Relaxed crystal structures

Rb3AuGe4 (Pmmn), relaxed in PBE:
{"group": "Pmmn", "origin": 2, "cell": {"a": 6.988, "b": 12.73, "c": 6.216}, "sites": [["Rb", "2a", 0.25, 0.25, 0.0737], ["Rb", "4e", 0.25, 0.0136, 0.6674], ["Au", "2b", 0.25, 0.75, 0.808], ["Ge", "4e", 0.25, 0.641, 0.1713], ["Ge", "4f", 0.5521, 0.25, 0.5584]]}

RbAuO (Cmcm), relaxed in PBE:
{"group": "Cmcm", "cell": {"a": 6.136, "b": 6.793, "c": 7.165}, "sites": [["Au", "4a", 0, 0, 0], ["O", "4c", 0, 0.1387, 0.25], ["Rb", "4c", 0, 0.5508, 0.25]]}

RbAu3O2 (P-3m1), relaxed in PBE:
{"group": "P-3m1", "cell": {"a": 6.16, "c": 4.958}, "sites": [["Rb", "1a", 0, 0, 0], ["Au", "3f", 0.5, 0, 0.5], ["O", "2d", "1/3", "2/3", 0.2987]]}
